Relaxed structures: P21/c LaTaO4(100) on Fm-3m Li2Te(110)

2 cells of LaTaO4(100) on 3 of Li2Te(110), with [001] along [1-1-2]; the film is strained by +1.8% and +1.0% in the plane and −1.1% along its normal. The learned potential PET-MAD placed the film on the substrate, for up to three pairs of terminations. DFT then relaxed up to 6 Å on each side of the interface, with the rest of the substrate held and the rest of the film rigid, and the same atoms of each slab alone.

The interface (24 La, 48 Li, 96 O, 24 Ta and 24 Te atoms), relaxed in r2SCAN+rVV10:
216
Lattice="4.5849 6.484 0 -9.1698 6.484 0 0 0 51.84" pbc="T T F"
Te -2.284 3.242 6.625
Te -6.869 9.726 6.625
Te -2.284 9.726 6.625
Li 0.009 1.809 6.797
Li -4.578 4.674 6.799
Li 0.007 4.674 6.799
Li -4.576 8.293 6.797
Li 0.009 8.293 6.797
Li -4.578 11.158 6.799
Li -2.291 1.647 8.903
Li -2.292 4.837 8.898
Li 2.293 4.837 8.898
Te -9.167 6.484 8.886
Te -4.582 6.484 8.886
Te 0.003 6.484 8.886
Li -6.876 8.131 8.903
Li -2.291 8.131 8.903
Li -2.292 11.321 8.898
Li 0 1.621 11.193
Te -2.292 3.242 11.193
Te 2.292 3.242 11.193
Li -4.585 4.863 11.193
Li 0 4.863 11.193
Li -4.585 8.105 11.193
Li 0 8.105 11.193
Te -2.292 9.726 11.193
Li -4.585 11.347 11.193
Te 0 0 13.485
Li -2.292 1.621 13.485
Li -6.877 4.863 13.485
Li -2.292 4.863 13.485
Li 2.292 4.863 13.485
Te -4.585 6.484 13.485
Te 0 6.484 13.485
Li -6.877 8.105 13.485
Li -2.292 8.105 13.485
Li 0 1.621 15.778
Te -2.292 3.242 15.778
Te 2.292 3.242 15.778
Li -4.585 4.863 15.778
Li 0 4.863 15.778
Li -4.585 8.105 15.778
Li 0 8.105 15.778
Te -2.292 9.726 15.778
Li -4.585 11.347 15.778
Te 0 0 18.07
Li -2.292 1.621 18.07
Li -6.877 4.863 18.07
Li -2.292 4.863 18.07
Li 2.292 4.863 18.07
Te -4.585 6.484 18.07
Te 0 6.484 18.07
Li -6.877 8.105 18.07
Li -2.292 8.105 18.07
Li 0.058 1.756 20.299
Li -4.444 4.828 20.321
Li -0.068 4.756 20.311
Li -0.172 8.143 20.345
Li -4.534 8.207 20.296
Li -4.672 11.26 20.342
Te -2.332 3.162 20.367
Te 2.294 3.249 20.445
Te -2.287 9.827 20.397
Li -6.861 6.03 21.097
Li 2.235 7.008 21.112
Te -0.031 0.079 22.417
Te -0.023 6.338 22.447
Te -4.569 6.587 22.406
Li -2.474 4.778 23.002
Li -2.037 8.173 22.991
Li 2.457 5.002 23.06
Li -7.027 7.978 23.115
O -2.375 4.053 24.756
O -2.093 8.788 24.776
O 2.415 5.419 24.858
O -6.786 7.429 24.863
La -1.891 1.662 25.033
O 0.27 2.729 25.228
La -6.545 5.02 25.176
O -4.212 10.71 25.317
O -4.415 5.965 25.448
O 0.476 7.531 25.483
La -4.412 8.289 25.527
La 0.142 5.083 25.587
O -0.227 0.335 26.305
O -1.827 6.302 26.344
O -4.853 3.593 26.385
Ta -3.196 4.867 26.369
Ta -7.791 8.156 26.372
Ta -1.01 8.285 26.354
Ta -5.6 11.47 26.365
O -6.366 9.54 26.465
O -2.026 3.404 27.245
O 1.815 5.574 27.345
O -6.687 6.632 27.286
O -2.798 8.829 27.306
O 0.66 2.402 28.057
O -3.899 5.579 28.101
O -0.187 7.802 28.101
O -4.678 11.084 28.074
Ta -1.051 3.109 28.925
O -0.367 4.957 28.869
Ta -5.624 6.336 28.922
Ta 1.122 6.465 28.94
O 2.616 7.723 28.939
O -4.94 8.184 28.866
Ta -3.452 9.696 28.939
O -1.947 10.941 28.942
O -2.355 3.696 30.204
O 2.112 5.383 30.182
La -2.247 6.218 30.207
La 4.456 6.345 30.21
O -6.94 6.938 30.204
O -2.473 8.625 30.182
La -6.832 9.46 30.207
La -0.129 9.587 30.21
O -0.031 2.405 30.505
O -4.616 5.647 30.505
O 0.124 7.163 30.506
O -4.461 10.405 30.506
O -1.359 5.391 32.233
O 3.377 6.901 32.228
O -5.944 8.633 32.233
O -1.208 10.143 32.228
La -1.11 2.961 32.524
O 1.24 3.925 32.539
La -5.695 6.203 32.524
La 0.999 6.334 32.533
O -3.345 7.167 32.539
O 1.116 8.855 32.544
La -3.586 9.576 32.533
O -3.469 12.097 32.544
O 0.7 1.608 33.797
O -3.884 4.85 33.797
Ta -2.4 6.094 33.805
O -0.882 7.587 33.813
Ta -6.985 9.336 33.805
Ta -0.201 9.406 33.81
O -5.467 10.829 33.813
Ta -4.786 12.648 33.81
O -1.176 4.685 34.678
O 2.645 6.859 34.668
O -5.761 7.927 34.678
O -1.94 10.101 34.668
O 1.573 3.71 35.442
O -3.011 6.952 35.442
O 0.817 9.127 35.446
O -3.767 12.369 35.446
O -1.054 2.472 36.319
Ta -0.155 4.403 36.311
O -5.639 5.714 36.319
O 0.528 6.217 36.317
Ta -4.739 7.645 36.311
Ta 2.045 7.716 36.312
O -4.057 9.459 36.317
Ta -2.54 10.958 36.312
La 0.758 1.116 37.592
La -3.827 4.358 37.592
O -1.468 4.95 37.586
O 2.999 6.638 37.565
La -1.36 7.473 37.59
O -6.053 8.192 37.586
O -1.586 9.879 37.565
La -5.944 10.715 37.59
O 0.856 3.66 37.887
O -3.729 6.902 37.887
O 1.011 8.417 37.888
O -3.573 11.659 37.888
O -0.321 1.672 39.61
O -4.906 4.914 39.61
O -0.472 6.645 39.615
O -5.057 9.887 39.615
O -2.582 3.626 39.926
La -0.223 4.215 39.907
O 2.127 5.18 39.922
O -7.166 6.868 39.926
La -4.808 7.457 39.907
La 1.887 7.588 39.915
O -2.458 8.422 39.922
La -2.698 10.83 39.915
Ta 0.666 0.95 41.193
O 1.591 2.866 41.207
Ta -3.919 4.192 41.193
O -2.994 6.108 41.207
Ta -1.489 7.337 41.19
O 0.01 8.846 41.224
Ta -6.074 10.579 41.19
O -4.575 12.088 41.224
O -0.957 1.681 42.122
O -5.542 4.923 42.122
O -0.263 6.056 42.127
O -4.847 9.298 42.127
O -2.826 3.898 42.781
O 2.446 5.023 42.777
O -7.411 7.14 42.781
O -2.138 8.265 42.777
O -0.155 3.84 43.779
O -4.74 7.082 43.779
O 1.511 7.525 43.779
O -3.074 10.767 43.779
Ta -1.69 2.445 43.862
Ta 0.706 5.613 43.863
Ta -6.275 5.687 43.862
Ta -3.879 8.855 43.863
La -2.859 5.619 44.541
La -0.496 8.811 44.526
La -7.444 8.861 44.541
La -5.081 12.053 44.526
O -0.487 1.435 44.913
O -5.071 4.677 44.913
O -0.646 6.411 44.917
O -5.231 9.653 44.917
O -2.651 3.329 45.237
O 1.864 5.003 45.235
O -7.236 6.571 45.237
O -2.721 8.245 45.235

The strained slab of P21/c LaTaO4(100) alone (24 La, 96 O and 24 Ta atoms), relaxed in r2SCAN+rVV10:
144
Lattice="4.5849 6.484 0 -9.1698 6.484 0 0 0 33.6" pbc="T T F"
O -2.295 3.98 6.634
O 2.345 5.559 6.627
O -6.88 7.222 6.634
O -2.24 8.802 6.627
O 0.271 7.395 6.948
O -4.314 10.637 6.948
O 0.122 2.636 6.951
O -4.463 5.879 6.951
La -2.1 1.668 7.331
La -6.684 4.91 7.33
La 0.1 4.98 7.322
La -4.485 8.222 7.323
Ta -3.282 4.84 8.003
Ta -7.867 8.082 8.003
Ta -1.103 8.162 8.001
Ta -5.688 11.404 8.001
O -0.221 0.237 8.083
O -4.806 3.479 8.083
O -1.877 6.272 8.086
O -6.463 9.514 8.085
O -2.134 3.419 9.089
O 1.759 5.543 9.076
O -6.718 6.661 9.088
O -2.825 8.784 9.077
O 0.595 2.401 9.742
O -3.99 5.643 9.742
O -0.109 7.763 9.739
O -4.695 11.004 9.739
O -0.385 4.961 10.624
O 2.63 7.692 10.631
O -4.971 8.203 10.624
O -1.955 10.934 10.631
Ta -1.041 3.114 10.673
Ta -5.626 6.356 10.673
Ta 1.109 6.456 10.672
Ta -3.476 9.698 10.672
O -2.37 3.691 11.947
O 2.097 5.378 11.926
O -6.955 6.933 11.947
O -2.488 8.62 11.926
La -2.261 6.213 11.951
La 4.441 6.34 11.953
La -6.846 9.455 11.951
La -0.144 9.582 11.953
O -0.046 2.4 12.248
O -4.631 5.642 12.248
O 0.11 7.158 12.249
O -4.475 10.4 12.249
O -1.374 5.386 13.976
O 3.362 6.896 13.971
O -5.959 8.628 13.976
O -1.223 10.138 13.971
La -1.124 2.956 14.267
O 1.225 3.92 14.283
La -5.709 6.198 14.267
La 0.985 6.329 14.276
O -3.36 7.162 14.283
O 1.102 8.85 14.287
La -3.6 9.571 14.276
O -3.483 12.092 14.287
O 0.686 1.603 15.54
O -3.899 4.845 15.54
Ta -2.414 6.089 15.548
Ta -6.999 9.331 15.548
O -0.897 7.582 15.556
Ta -0.216 9.401 15.553
O -5.482 10.824 15.556
Ta -4.801 12.643 15.553
O -1.191 4.68 16.421
O 2.631 6.854 16.411
O -5.776 7.922 16.421
O -1.954 10.096 16.411
O 1.559 3.705 17.185
O -3.026 6.947 17.185
O 0.803 9.122 17.189
O -3.782 12.364 17.189
O -1.069 2.467 18.062
Ta -0.169 4.398 18.054
O -5.654 5.709 18.062
O 0.514 6.212 18.06
Ta -4.754 7.64 18.054
Ta 2.031 7.711 18.055
O -4.071 9.454 18.06
Ta -2.554 10.953 18.055
La 0.744 1.111 19.335
La -3.841 4.353 19.335
O -1.482 4.945 19.329
O 2.984 6.632 19.308
La -1.374 7.468 19.333
O -6.067 8.187 19.329
O -1.601 9.874 19.308
La -5.959 10.71 19.333
O 0.841 3.655 19.63
O -3.744 6.897 19.63
O 0.997 8.412 19.631
O -3.588 11.654 19.631
O -0.335 1.667 21.353
O -4.92 4.909 21.353
O -0.486 6.64 21.358
O -5.071 9.882 21.358
La -0.237 4.21 21.65
La -4.822 7.452 21.65
O -2.596 3.621 21.669
O 2.112 5.175 21.665
O -7.181 6.863 21.669
La 1.872 7.583 21.658
O -2.472 8.417 21.665
La -2.713 10.825 21.658
Ta 0.651 0.945 22.936
O 1.576 2.861 22.95
Ta -3.934 4.187 22.936
O -3.009 6.103 22.95
Ta -1.504 7.332 22.933
Ta -6.089 10.574 22.933
O -0.004 8.841 22.967
O -4.589 12.084 22.967
O -0.972 1.676 23.866
O -5.557 4.918 23.866
O -0.277 6.051 23.87
O -4.862 9.293 23.87
O -2.841 3.893 24.524
O 2.432 5.018 24.52
O -7.426 7.135 24.524
O -2.153 8.26 24.52
O -0.169 3.835 25.523
O -4.754 7.077 25.523
O 1.496 7.52 25.522
O -3.088 10.762 25.522
Ta -1.704 2.44 25.605
Ta 0.691 5.608 25.606
Ta -6.289 5.682 25.605
Ta -3.894 8.85 25.606
La -2.874 5.614 26.284
La -0.511 8.806 26.269
La -7.459 8.856 26.284
La -5.096 12.048 26.269
O -0.501 1.43 26.656
O -5.086 4.672 26.656
O -0.66 6.406 26.66
O -5.245 9.648 26.66
O -2.665 3.324 26.98
O 1.849 4.998 26.979
O -7.25 6.566 26.98
O -2.736 8.24 26.979
